Relaxed structures: Pna21 CdP2(100) on I-4 Cu2ZnSnS4(001)

2 cells of CdP2(100) on 2 of Cu2ZnSnS4(001), with [01-1] along [110]; the film is strained by +4.4% and −0.1% in the plane and −1.7% along its normal. The learned potential PET-MAD placed the film on the substrate, for up to three pairs of terminations. DFT then relaxed up to 6 Å on each side of the interface, with the rest of the substrate held and the rest of the film rigid, and the same atoms of each slab alone.

The interface (16 Cd, 20 Cu, 32 P, 40 S, 10 Sn and 10 Zn atoms), relaxed in r2SCAN+rVV10:
128
Lattice="5.3958 5.3958 0 -5.3958 5.3958 0 0 0 60.48" pbc="T T F"
Sn -2.011 4.812 7.746
Cu -0.123 2.827 8.665
S 1.45 4.235 8.864
S 3.944 6.588 8.865
S -1.204 6.821 8.947
S -4.053 4.078 8.966
Zn 2.673 2.724 10.036
Cu 0.039 0.102 10.136
Zn 2.616 7.963 10.12
Cu -0.026 5.345 10.198
S 4.023 4.155 11.481
S -3.949 6.685 11.536
S -1.45 4.073 11.551
S 1.371 6.588 11.571
Sn 0.007 2.693 12.878
Cu -2.689 5.389 12.92
Cu 2.738 5.356 12.914
Sn -0.009 8.102 12.861
S -3.968 4.091 14.312
S 1.427 4.091 14.312
S -1.427 6.701 14.312
S 3.968 6.701 14.312
Zn 0 0 15.612
Cu -2.698 2.698 15.612
Cu 2.698 2.698 15.612
Zn 0 5.396 15.612
S 1.305 1.427 16.912
S -1.305 3.968 16.912
S 1.305 6.823 16.912
S -1.305 9.364 16.912
Cu 0 2.698 18.304
Sn -2.698 5.396 18.304
Sn 2.698 5.396 18.304
Cu 0 8.094 18.304
S -1.27 1.393 19.696
S 1.27 4.003 19.696
S -1.27 6.789 19.696
S 1.27 9.399 19.696
Cu 0 0 20.996
Zn -2.698 2.698 20.996
Zn 2.698 2.698 20.996
Cu 0 5.396 20.996
S -1.393 4.125 22.296
S 4.003 4.125 22.296
S -4.003 6.666 22.296
S 1.393 6.666 22.296
Sn 0 2.698 23.688
Cu -2.698 5.396 23.688
Cu 2.698 5.396 23.688
Sn 0 8.094 23.688
S -3.968 4.091 25.081
S 1.427 4.091 25.081
S -1.427 6.701 25.081
S 3.968 6.701 25.081
Zn 0 0 26.381
Cu -2.698 2.698 26.381
Cu 2.698 2.698 26.381
Zn 0 5.396 26.381
S 1.305 1.427 27.681
S -1.305 3.968 27.681
S 1.305 6.823 27.681
S -1.305 9.364 27.681
Cu -0.032 8.061 29.048
Cu 0.01 2.707 29.074
Sn -2.699 5.398 29.096
Sn 2.711 5.406 29.096
S 1.24 9.366 30.404
S -1.242 1.403 30.465
S 1.256 4.011 30.466
S -1.291 6.824 30.472
Cu 0.054 5.469 31.776
Zn 2.65 8.103 31.77
Cu -0.023 10.716 31.758
Zn 2.679 2.744 31.865
S -1.383 4.155 32.975
S -3.981 6.605 33.032
S 3.997 4.132 33.105
S 1.442 6.654 33.077
Cu 0.171 8.233 33.822
Sn -0.432 2.278 34.306
Cd -2.546 5.453 35.075
Cd 2.934 5.583 35.087
P 1.06 9.011 35.727
P 1.121 3.706 35.774
P -0.496 4.758 36.808
P -3.365 7.368 36.847
P -0.483 10.113 36.806
P 1.963 7.364 36.883
P 0.466 0.95 37.997
P 0.413 6.359 38.041
Cd -1.383 2.804 38.3
Cd -1.388 8.206 38.317
Cd -4.093 5.454 40.233
Cd 1.303 5.454 40.233
P -2.262 3.623 40.559
P 3.134 3.623 40.559
P -0.714 4.647 41.685
P -3.136 7.347 41.749
P 2.26 7.347 41.749
P -0.714 10.043 41.685
P -1.604 6.306 42.878
P 3.791 6.306 42.878
Cd 0.229 2.755 43.2
Cd 0.229 8.151 43.2
Cd -2.465 5.445 45.117
Cd 2.93 5.445 45.117
P 1.097 3.605 45.437
P 1.097 9 45.437
P -0.434 4.644 46.564
P -3.412 7.339 46.631
P 1.984 7.339 46.631
P -0.433 10.04 46.564
P 0.433 0.923 47.754
P 0.433 6.319 47.754
Cd -1.399 2.754 48.08
Cd -1.399 8.15 48.08
Cd -4.084 5.443 49.964
Cd 1.312 5.443 49.964
P -2.266 3.628 50.29
P 3.129 3.628 50.29
P -0.747 4.711 51.415
P 4.649 4.711 51.415
P -3.072 7.305 51.486
P 2.323 7.305 51.486
Cd 0.109 2.548 52.484
Cd 0.109 7.944 52.484
P -1.729 6.195 52.786
P 3.667 6.195 52.786

The strained slab of Pna21 CdP2(100) alone (16 Cd and 32 P atoms), relaxed in r2SCAN+rVV10:
48
Lattice="5.3958 5.3958 0 -5.3958 5.3958 0 0 0 30.72" pbc="T T F"
P 0.918 3.532 6.691
P 0.918 8.928 6.691
Cd -2.632 5.276 6.997
Cd 2.763 5.276 6.997
P -0.407 4.661 8.012
P -0.407 10.057 8.012
P 1.934 2.066 8.065
P 1.934 7.461 8.065
P 0.434 0.965 9.212
P 0.434 6.36 9.212
Cd -1.395 2.793 9.533
Cd -1.395 8.188 9.533
Cd -4.103 5.496 11.436
Cd 1.293 5.496 11.436
P -2.271 3.665 11.762
P 3.124 3.665 11.762
P -0.724 4.689 12.888
P 4.672 4.689 12.888
P -3.146 7.389 12.952
P 2.25 7.389 12.952
P -1.614 6.348 14.081
P 3.782 6.348 14.081
Cd 0.219 2.797 14.403
Cd 0.219 8.193 14.403
Cd -2.475 5.487 16.32
Cd 2.921 5.487 16.32
P 1.087 3.647 16.64
P 1.087 9.042 16.64
P 1.974 1.985 17.834
P -0.443 4.686 17.767
P 1.974 7.381 17.834
P -0.443 10.082 17.767
P 0.423 0.965 18.958
P 0.423 6.361 18.958
Cd -1.409 2.796 19.283
Cd -1.409 8.192 19.283
Cd -4.093 5.485 21.168
Cd 1.302 5.485 21.168
P -2.276 3.67 21.494
P 3.12 3.67 21.494
P -0.757 4.753 22.618
P 4.639 4.753 22.618
P -3.082 7.347 22.689
P 2.314 7.347 22.689
Cd 0.099 2.59 23.687
Cd 0.099 7.986 23.687
P -1.738 6.237 23.989
P 3.658 6.237 23.989

The interface (16 Cd, 20 Cu, 32 P, 40 S, 10 Sn and 10 Zn atoms), relaxed in r2SCAN+rVV10:
128
Lattice="5.3958 5.3958 0 -5.3958 5.3958 0 0 0 60.48" pbc="T T F"
Cu 2.668 2.717 7.82
Zn 0.033 10.752 7.992
S -1.291 3.991 8.38
S 1.276 6.786 8.375
S 1.306 1.464 8.775
S -1.312 9.31 8.771
Cu -0.228 2.874 9.992
Sn -2.445 5.202 9.967
Sn 2.458 5.595 9.958
Cu 0.237 7.917 9.989
S -1.304 1.371 11.364
S 1.247 4.002 11.361
S -1.238 6.794 11.367
S 1.303 9.428 11.36
Zn 2.698 2.699 12.641
Zn -2.701 2.701 12.67
Cu 0.001 5.392 12.684
Cu 5.391 5.397 12.653
S -1.393 4.125 13.96
S 4.003 4.125 13.96
S -4.003 6.666 13.96
S 1.393 6.666 13.96
Sn 0 2.698 15.353
Cu -2.698 5.396 15.353
Cu 2.698 5.396 15.353
Sn 0 8.094 15.353
S -3.968 4.091 16.745
S 1.427 4.091 16.745
S -1.427 6.701 16.745
S 3.968 6.701 16.745
Zn 0 0 18.045
Cu -2.698 2.698 18.045
Cu 2.698 2.698 18.045
Zn 0 5.396 18.045
S 1.305 1.427 19.345
S -1.305 3.968 19.345
S 1.305 6.823 19.345
S -1.305 9.364 19.345
Cu 0 2.698 20.737
Sn -2.698 5.396 20.737
Sn 2.698 5.396 20.737
Cu 0 8.094 20.737
S -1.27 1.393 22.129
S 1.27 4.003 22.129
S -1.27 6.789 22.129
S 1.27 9.399 22.129
Cu 0 0 23.429
Zn -2.698 2.698 23.429
Zn 2.698 2.698 23.429
Cu 0 5.396 23.429
S -1.393 4.125 24.729
S 4.003 4.125 24.729
S -4.003 6.666 24.729
S 1.393 6.666 24.729
Sn 0 2.698 26.122
Cu -2.698 5.396 26.122
Cu 2.698 5.396 26.122
Sn 0 8.094 26.122
S -3.968 4.091 27.514
S 1.427 4.091 27.514
S -1.427 6.701 27.514
S 3.968 6.701 27.514
Cu 2.691 2.693 28.808
Zn 0.006 5.399 28.829
Zn 5.383 5.386 28.805
Cu 2.684 8.079 28.81
S 1.221 1.497 30.083
S -1.356 3.99 30.107
S -1.24 9.286 30.101
S 1.351 6.792 30.15
Sn 2.785 5.323 31.498
Sn -2.782 5.461 31.46
Cu -0.023 2.821 31.569
Cu -0.033 7.93 31.584
S -1.105 1.232 32.889
S 1.297 9.355 32.897
S 1.444 3.928 32.958
Cu -0.073 5.416 32.964
S -1.576 6.918 32.953
Zn -2.278 2.93 33.779
Cd -4.938 5.321 35.249
Cd 0.665 5.485 35.53
P -1.39 8.937 35.508
P -1.241 3.683 35.675
P -0.297 1.98 36.769
P 2.702 4.688 36.803
P -2.796 4.751 36.751
P -0.347 7.477 36.817
P -1.845 6.353 37.964
P 3.578 6.376 37.971
Cd 1.712 2.783 38.261
Cd 1.726 8.203 38.262
Cd -0.972 5.464 40.184
Cd 4.424 5.464 40.184
P 0.859 3.633 40.511
P 0.859 9.029 40.511
P -2.989 4.657 41.636
P 2.407 4.657 41.636
P -0.015 1.961 41.701
P -0.015 7.356 41.701
P -3.879 6.316 42.829
P 1.517 6.316 42.829
Cd -2.046 2.765 43.151
Cd -2.046 8.161 43.151
Cd -4.74 5.455 45.069
Cd 0.656 5.455 45.069
P -1.178 3.614 45.388
P -1.178 9.01 45.388
P -2.708 4.654 46.515
P 2.687 4.654 46.515
P -0.291 1.953 46.582
P -0.291 7.349 46.582
P -1.842 6.329 47.706
P 3.554 6.329 47.706
Cd 1.722 2.764 48.031
Cd 1.722 8.16 48.031
Cd -0.963 5.452 49.916
Cd 4.433 5.452 49.916
P 0.855 3.638 50.242
P 0.855 9.034 50.242
P 0.049 1.919 51.437
P -3.022 4.721 51.366
P 2.374 4.721 51.366
P 0.049 7.315 51.437
Cd -2.166 2.558 52.435
Cd -2.166 7.953 52.435
P -4.003 6.204 52.737
P 1.392 6.204 52.737
